Relaxed structures: I4/mmm TiAl3(112) on Pca21 HfO2(210)

2 cells of TiAl3(112) on 1 of HfO2(210), with [11-1] along [001]; the film is strained by +4.8% and −0.3% in the plane and −0.3% along its normal. The learned potential PET-MAD placed the film on the substrate, for up to three pairs of terminations. DFT then relaxed up to 6 Å on each side of the interface, with the rest of the substrate held and the rest of the film rigid, and the same atoms of each slab alone.

The interface (36 Al, 32 Hf, 64 O and 12 Ti atoms), relaxed in r2SCAN+rVV10:
144
Lattice="5.0371 0 0 0 11.3077 0 0 0 44.8" pbc="T T F"
O 1.145 0.818 6.627
O 0.89 6.325 6.628
Hf 0.137 10.591 7.298
O 1.354 8.991 7.411
Hf 2.059 5.002 7.454
O 0.923 3.382 7.595
O 3.919 8.879 7.568
O 3.427 3.358 7.674
O 3.421 0.025 7.985
Hf 2.258 1.742 8.017
Hf 0.121 7.396 8.137
O 3.447 6.15 8.342
Hf 2.619 9.496 9.004
O 0.978 5.498 9.147
O 0.901 10.839 9.106
Hf 4.829 3.634 9.29
O 1.148 2.039 9.717
O 1.318 8.009 9.841
O 3.681 1.97 9.916
O 3.848 7.971 10.028
O 3.191 4.414 10.335
Hf 2.591 6.344 10.365
O 3.268 10.613 10.64
Hf 4.982 0.486 10.688
Hf 2.443 2.752 11.423
O 0.644 3.852 11.354
Hf 0.015 8.207 11.708
O 0.719 10.094 11.716
O 1.261 6.49 12.023
O 1.261 1.196 12.211
O 3.779 6.416 12.164
O 3.779 1.123 12.352
O 3.213 8.821 12.631
Hf 2.522 10.729 12.656
O 3.213 3.809 12.965
Hf 0.003 4.918 12.959
Hf 2.522 7.142 13.732
O 0.694 8.252 13.725
Hf 0.003 1.331 14.035
O 0.694 3.239 14.06
O 1.261 10.938 14.339
O 1.261 5.644 14.527
O 3.779 10.864 14.48
O 3.779 5.571 14.668
O 3.213 1.961 14.947
Hf 2.522 3.869 14.972
O 3.213 8.257 15.281
Hf 0.003 9.366 15.275
Hf 2.522 0.283 16.048
O 0.694 1.392 16.042
Hf 0.003 5.779 16.351
O 0.694 7.687 16.376
O 1.261 4.078 16.655
O 3.779 4.004 16.796
O 1.261 10.092 16.843
O 3.779 10.018 16.984
O 3.213 6.409 17.264
Hf 2.522 8.317 17.288
O 3.213 1.397 17.598
Hf 0.003 2.506 17.591
Hf 2.522 4.73 18.364
O 0.694 5.839 18.358
O 0.694 0.827 18.692
Hf 0.003 10.227 18.667
O 1.261 8.525 18.971
O 3.779 8.452 19.112
O 1.261 3.232 19.159
O 3.778 3.155 19.337
Hf 2.526 1.447 19.613
O 3.239 10.861 19.617
Hf 4.995 6.913 19.902
O 3.183 5.789 19.96
Hf 2.489 9.168 20.665
O 0.749 10.33 20.68
Hf 0.047 3.334 20.987
O 0.693 5.24 20.986
O 1.31 1.704 21.292
O 3.814 1.606 21.447
O 1.196 7.684 21.421
O 3.708 7.577 21.594
Hf 2.384 5.96 22.017
O 3.469 4.101 22.205
Hf 0.027 0.102 22.292
O 3.393 10.055 22.284
O 0.906 3.511 23.012
Hf 2.603 2.253 23.083
Hf 4.826 7.894 23.269
O 0.853 9.637 23.343
O 0.979 6.292 23.584
O 1.328 0.791 23.684
O 3.515 6.25 23.727
O 3.804 0.688 23.876
Hf 4.712 4.701 24.056
Hf 2.526 10.459 24.153
O 3.402 3.237 24.714
O 3.623 8.803 24.721
Ti 3.592 3.229 26.632
Ti 3.631 8.814 26.651
Al 3.406 0.391 26.847
Al 0.971 4.594 26.837
Al 3.413 6.017 26.811
Al 1.042 1.831 26.872
Al 1.036 7.434 26.871
Al 1.073 10.168 26.897
Ti 0.031 0.37 29.027
Al 2.532 1.813 29.093
Al 5.026 3.207 29.085
Al 2.51 4.61 29.075
Ti 0.004 6.033 29.085
Al 2.522 7.443 29.093
Al 0.004 8.836 29.101
Al 2.541 10.252 29.096
Al 1.486 0.38 31.354
Al 4.003 1.796 31.356
Ti 1.485 3.207 31.355
Al 4.005 4.619 31.355
Al 1.486 6.034 31.354
Al 4.003 7.45 31.356
Ti 1.485 8.861 31.355
Al 4.005 10.273 31.355
Ti 2.92 0.38 33.63
Al 0.403 1.792 33.63
Al 2.921 3.207 33.63
Al 0.401 4.623 33.632
Ti 2.92 6.034 33.63
Al 0.403 7.446 33.63
Al 2.921 8.861 33.63
Al 0.401 10.277 33.632
Al 4.375 0.38 35.865
Al 1.86 1.796 35.903
Ti 4.386 3.207 35.929
Al 1.862 4.619 35.902
Al 4.375 6.034 35.865
Al 1.86 7.45 35.903
Ti 4.386 8.861 35.929
Al 1.862 10.273 35.902
Ti 0.784 0.382 38.124
Ti 0.784 6.036 38.124
Al 3.373 1.748 38.151
Al 0.987 3.212 38.208
Al 3.374 4.674 38.153
Al 3.373 7.402 38.151
Al 0.987 8.866 38.208
Al 3.374 10.328 38.153

The strained slab of I4/mmm TiAl3(112) alone (36 Al and 12 Ti atoms), relaxed in r2SCAN+rVV10:
48
Lattice="5.0371 0 0 0 11.3077 0 0 0 25.6" pbc="T T F"
Al 3.393 0.357 7.04
Al 3.393 6.011 7.039
Al 1.024 1.836 7.12
Al 1.024 4.531 7.12
Al 1.024 7.489 7.12
Al 1.024 10.185 7.12
Ti 3.59 3.183 7.18
Ti 3.59 8.837 7.18
Ti 5.02 0.356 9.332
Ti 5.02 6.01 9.332
Al 2.509 1.776 9.377
Al 0.006 3.183 9.417
Al 2.509 4.589 9.376
Al 2.509 7.43 9.376
Al 0.006 8.837 9.417
Al 2.509 10.243 9.376
Al 1.455 0.356 11.661
Al 3.972 1.772 11.662
Ti 1.454 3.182 11.661
Al 3.974 4.595 11.661
Al 1.455 6.01 11.661
Al 3.972 7.426 11.662
Ti 1.454 8.836 11.661
Al 3.974 10.248 11.661
Ti 2.89 0.355 13.937
Al 0.372 1.768 13.936
Al 2.89 3.183 13.936
Al 0.371 4.599 13.938
Ti 2.89 6.009 13.937
Al 0.372 7.421 13.936
Al 2.89 8.836 13.936
Al 0.371 10.253 13.938
Al 4.344 0.356 16.171
Al 1.83 1.772 16.209
Ti 4.355 3.182 16.235
Al 1.831 4.595 16.209
Al 4.344 6.01 16.171
Al 1.83 7.426 16.209
Ti 4.355 8.836 16.235
Al 1.831 10.248 16.209
Ti 0.753 0.358 18.431
Ti 0.753 6.012 18.431
Al 3.343 1.723 18.457
Al 0.956 3.187 18.515
Al 3.343 4.65 18.459
Al 3.343 7.377 18.457
Al 0.956 8.841 18.515
Al 3.343 10.303 18.459
